Relaxed structures from a DFT study of an interstitial N2 molecule in amorphous Ga2O3

They can include metastable forms and reference structures, such as a clean host or a free molecule. Learned potentials proposed many of the starting structures, and made any amorphous part.

A periodic cell (Ga72N2O108), relaxed in r2SCAN:
182
Lattice="12.8654 0 0 0 12.8654 0 0 0 12.8654" pbc="T T T"
Ga 8.849 3.378 0.006
O 9.273 7.356 0.022
O 2.163 9.496 0.006
O 7.6 4.765 0.112
O 12.718 12.022 0.061
Ga 10.704 6.219 0.198
O 4.954 11.199 0.153
O 6.455 7.14 0.267
Ga 5.848 4.282 0.394
Ga 6.785 11.197 0.425
O 3.371 0.952 0.525
O 12.093 9.287 0.471
O 1.754 6.251 0.616
Ga 6.971 1.35 0.758
Ga 1.897 2.029 1.006
Ga 2.171 7.993 1.019
Ga 11.269 11.186 0.99
O 2.557 3.817 1.097
Ga 7.943 6.526 1.053
O 9.716 10.079 1.103
Ga 5.265 8.15 1.197
Ga 4.292 12.434 1.359
O 8.337 2.344 1.471
O 12.773 4.098 1.493
Ga 11.399 1.427 1.731
O 10.482 12.713 1.816
O 5.804 0.556 1.981
O 0.377 1.393 1.998
O 10.997 6.222 1.988
O 3.68 7.73 2.012
Ga 1.46 5.172 2.106
O 7.558 11.461 2.139
O 5.455 4.051 2.2
O 6.008 9.483 2.169
Ga 12.208 8.925 2.317
Ga 8.429 9.872 2.487
O 8.353 5.586 2.594
O 8.326 8.05 2.605
O 1.091 8.349 2.56
O 10.658 2.824 2.69
O 12.172 10.77 2.689
O 3.739 11.501 2.833
Ga 11.594 4.588 2.868
O 2.671 2.188 3.02
Ga 3.787 3.68 2.969
O 5.857 6.689 3.043
Ga 6.763 4.898 3.329
O 3.012 5.354 3.262
Ga 9.912 6.8 3.441
Ga 8.969 2.459 3.503
Ga 9.806 12.326 3.528
Ga 6.725 12.71 3.472
O 0.321 5.407 3.608
Ga 1.052 1.693 3.695
Ga 4.11 6.885 3.673
O 11.142 8.316 3.699
O 8.437 0.645 3.774
Ga 5.265 9.869 3.791
O 7.369 3.239 3.951
O 9.366 10.591 3.955
Ga 1.955 8.87 4.116
Ga 7.289 7.396 4.166
Ga 2.711 11.888 4.241
O 1.176 0.016 4.343
O 10.548 5.172 4.273
O 3.804 8.84 4.337
Ga 12.681 11.536 4.32
O 11.302 0.088 4.434
O 6.033 11.345 4.585
O 1.487 10.519 4.664
O 5.748 0.879 4.815
O 4.497 3.592 4.779
O 12.793 2.517 4.861
O 9.052 7.529 4.974
O 6.409 8.786 4.955
Ga 10.334 9.417 5.047
Ga 6.072 2.6 5.114
O 6.938 5.717 5.051
O 9.888 2.673 5.313
Ga 0.589 6.13 5.301
O 1.672 7.605 5.4
O 4.107 6.503 5.547
Ga 11.303 1.535 5.613
O 11.794 10.516 5.638
Ga 10.523 4.421 5.93
O 1.741 4.7 5.95
Ga 3.632 4.775 5.928
O 3.551 12.108 5.872
Ga 5.413 12.355 6.076
Ga 0.702 3.282 6.4
O 12.027 6.346 6.421
O 6.761 3.24 6.648
Ga 7.505 4.954 6.598
Ga 3.21 7.74 6.663
O 9.66 9.205 6.74
O 9.267 5.403 6.824
Ga 6.386 8.847 6.759
Ga 9.255 7.308 6.877
O 11.851 3.613 6.986
O 8.796 11.972 7.121
O 1.49 1.831 7.159
Ga 2.492 11.341 7.187
O 11.561 0.727 7.301
O 2.895 9.525 7.282
Ga 12.401 10.463 7.373
O 7.494 7.591 7.498
O 5.944 10.475 7.461
O 6.204 0.115 7.579
O 4.091 4.511 7.676
O 0.784 11.824 7.654
O 4.936 8.074 7.768
O 0.156 8.811 7.825
Ga 10.088 12.74 8.04
O 2.336 6.907 8.131
Ga 5.738 3.56 8.214
O 6.688 5.189 8.229
Ga 12.091 7.06 8.159
Ga 7.383 11.594 8.223
O 4.599 2.05 8.329
Ga 2.848 2.384 8.318
O 10.324 7.581 8.492
Ga 0.269 0.791 8.551
Ga 9.758 9.362 8.645
O 10.968 10.899 8.639
O 3.612 11.683 8.614
Ga 4.332 9.841 8.695
Ga 6.083 6.833 8.751
Ga 11.587 3.755 8.867
O 9.814 3.65 8.954
Ga 1.626 8.454 9.02
O 2.05 3.857 9.083
O 12.287 5.443 9.165
Ga 3.089 5.48 9.164
O 8.136 10.012 9.21
Ga 5.927 0.899 9.277
O 6.88 2.527 9.38
O 9.584 0.795 9.527
O 12.65 2.402 9.529
O 2.03 1.098 9.552
Ga 8.714 2.487 9.682
O 4.721 6.095 9.87
O 2.977 9.215 9.946
O 7.235 12.499 9.904
O 0.239 7.682 10.018
Ga 3.143 12.594 10.117
O 12.416 12.751 10.148
O 6.633 7.683 10.346
O 5.25 10.236 10.317
N 8.395 5.563 10.404
N 9.392 5.993 10.513
Ga 6.902 9.495 10.501
Ga 11.359 11.198 10.495
Ga 1.376 2.862 10.601
O 4.65 0.651 10.684
Ga 0.343 5.917 10.744
O 2.218 5.889 10.841
O 10.405 9.23 10.905
O 0.006 10.155 10.862
Ga 8.674 0.105 11.135
O 3.133 3.228 11.418
O 8.662 2.131 11.524
O 0.332 4.199 11.511
Ga 5.299 6.89 11.504
Ga 12.108 8.537 11.468
O 2.634 11.537 11.494
Ga 3.787 9.94 11.633
O 10.153 11.912 11.68
Ga 12.449 0.669 11.809
Ga 4.227 1.88 11.972
O 12.082 6.761 12.055
O 1.04 1.753 12.162
O 7.585 9.863 12.196
Ga 1.077 10.807 12.212
O 4.433 8.337 12.334
Ga 2.814 4.938 12.353
Ga 9.316 9.186 12.412
O 4.617 5.386 12.508
O 7.481 12.786 12.601
O 5.804 2.508 12.686
Ga 12.064 3.562 12.745
O 10.396 4.411 12.706
O 11.331 1.843 12.767

A periodic cell (Ga72N2O108), relaxed in HSE06:
182
Lattice="12.8654 0 0 0 12.8654 0 0 0 12.8654" pbc="T T T"
O 9.27 7.366 0.044
O 2.164 9.494 0.01
O 7.59 4.776 0.137
O 4.96 11.209 0.147
O 12.72 12.015 0.059
Ga 10.691 6.219 0.211
O 6.435 7.138 0.282
Ga 5.843 4.286 0.41
Ga 6.787 11.203 0.412
O 3.373 0.963 0.517
O 12.116 9.278 0.506
O 1.749 6.258 0.623
Ga 6.971 1.35 0.741
Ga 1.894 2.035 0.986
Ga 2.166 7.998 1.031
Ga 11.317 11.168 1.03
O 2.536 3.821 1.094
Ga 7.93 6.556 1.069
O 9.742 10.097 1.101
Ga 5.248 8.163 1.196
Ga 4.288 12.44 1.347
O 8.332 2.345 1.456
O 12.76 4.101 1.485
Ga 11.407 1.432 1.719
O 10.527 12.705 1.835
O 5.816 0.541 1.962
O 0.382 1.411 1.99
O 10.984 6.209 2
O 3.676 7.711 2.007
Ga 1.457 5.171 2.101
O 7.555 11.441 2.127
O 5.449 4.057 2.214
O 5.973 9.49 2.171
Ga 12.223 8.908 2.343
Ga 8.464 9.882 2.479
O 8.342 5.618 2.61
O 8.308 8.075 2.604
O 1.104 8.351 2.584
O 10.656 2.812 2.689
O 12.189 10.751 2.72
O 3.706 11.538 2.813
Ga 11.598 4.583 2.868
O 2.667 2.201 3.022
Ga 3.783 3.683 2.984
O 5.854 6.691 3.054
Ga 6.76 4.909 3.335
O 3.008 5.352 3.259
Ga 6.73 12.699 3.449
Ga 8.964 2.446 3.48
Ga 9.908 6.772 3.453
Ga 9.824 12.331 3.531
O 0.325 5.401 3.605
O 8.442 0.635 3.747
Ga 1.056 1.69 3.685
Ga 4.106 6.881 3.671
O 11.128 8.307 3.698
Ga 5.285 9.849 3.809
O 7.385 3.252 3.944
O 9.388 10.598 3.947
Ga 1.97 8.876 4.136
Ga 7.287 7.398 4.161
Ga 2.71 11.901 4.235
O 1.17 0.014 4.325
O 10.559 5.149 4.279
O 3.813 8.832 4.32
Ga 12.694 11.524 4.343
O 11.305 0.055 4.466
O 6.008 11.36 4.577
O 1.505 10.526 4.678
O 5.772 0.902 4.786
O 4.492 3.593 4.787
O 12.798 2.495 4.866
O 9.041 7.489 4.963
O 6.422 8.788 4.971
Ga 10.355 9.426 5.036
Ga 6.081 2.621 5.098
O 6.918 5.72 5.056
O 9.889 2.635 5.306
Ga 0.599 6.13 5.297
O 1.68 7.607 5.408
O 4.085 6.502 5.546
Ga 11.314 1.515 5.613
O 11.821 10.484 5.657
Ga 10.486 4.371 5.918
O 1.737 4.691 5.947
Ga 3.627 4.776 5.935
O 3.545 12.139 5.865
Ga 5.397 12.409 6.038
Ga 0.693 3.28 6.397
O 12.05 6.378 6.413
O 6.754 3.257 6.637
Ga 7.486 4.975 6.607
Ga 3.209 7.735 6.681
O 9.606 9.205 6.685
O 9.258 5.385 6.809
Ga 6.392 8.819 6.775
Ga 9.254 7.292 6.858
O 11.846 3.632 6.977
O 1.48 1.838 7.165
Ga 2.514 11.338 7.184
O 8.802 11.95 7.155
O 11.56 0.724 7.305
O 2.95 9.534 7.255
Ga 12.434 10.455 7.392
O 7.502 7.563 7.5
O 5.963 10.427 7.511
O 6.186 0.088 7.561
O 0.803 11.819 7.645
O 4.093 4.521 7.679
O 4.943 8.044 7.772
O 0.186 8.808 7.861
Ga 10.087 12.749 8.049
Ga 12.099 7.071 8.141
Ga 5.728 3.556 8.199
O 6.678 5.182 8.241
O 2.344 6.909 8.152
Ga 7.368 11.58 8.226
O 4.591 2.045 8.298
Ga 2.839 2.365 8.325
O 10.338 7.624 8.444
Ga 0.266 0.792 8.556
Ga 9.736 9.394 8.558
O 10.979 10.883 8.629
O 3.619 11.678 8.617
Ga 4.352 9.841 8.688
Ga 6.071 6.819 8.767
Ga 11.595 3.773 8.86
O 9.828 3.664 8.977
O 2.071 3.843 9.094
Ga 1.632 8.429 9.067
Ga 3.088 5.471 9.175
O 12.29 5.467 9.159
O 8.15 10.007 9.225
Ga 5.922 0.901 9.252
O 6.872 2.525 9.354
O 9.554 0.819 9.506
O 2.024 1.085 9.548
O 12.657 2.412 9.508
Ga 8.704 2.509 9.675
O 4.712 6.09 9.888
O 2.988 9.226 9.936
O 7.222 12.507 9.886
O 0.251 7.689 10.067
Ga 3.147 12.591 10.114
O 12.395 12.749 10.139
O 5.261 10.215 10.322
N 8.42 5.572 10.401
O 6.627 7.669 10.355
N 9.39 6.053 10.497
Ga 6.913 9.477 10.505
Ga 11.346 11.174 10.499
Ga 1.365 2.866 10.603
O 4.639 0.677 10.661
Ga 0.328 5.92 10.756
O 2.202 5.866 10.848
O 0.006 10.162 10.882
O 10.432 9.245 10.954
Ga 8.664 0.116 11.112
O 3.114 3.224 11.437
O 8.643 2.15 11.514
O 0.293 4.191 11.491
Ga 5.293 6.888 11.516
Ga 12.116 8.541 11.501
O 2.645 11.531 11.489
Ga 3.797 9.939 11.625
O 10.137 11.937 11.636
Ga 12.435 0.658 11.802
Ga 4.227 1.888 11.966
O 12.067 6.758 12.07
O 1.026 1.745 12.151
O 7.593 9.86 12.199
Ga 1.092 10.81 12.211
O 4.43 8.339 12.332
Ga 2.813 4.94 12.361
Ga 9.324 9.195 12.423
O 4.614 5.379 12.51
O 7.482 12.789 12.587
O 5.797 2.516 12.694
Ga 12.044 3.568 12.742
O 10.38 4.416 12.712
O 11.332 1.844 12.762
Ga 8.831 3.391 12.862
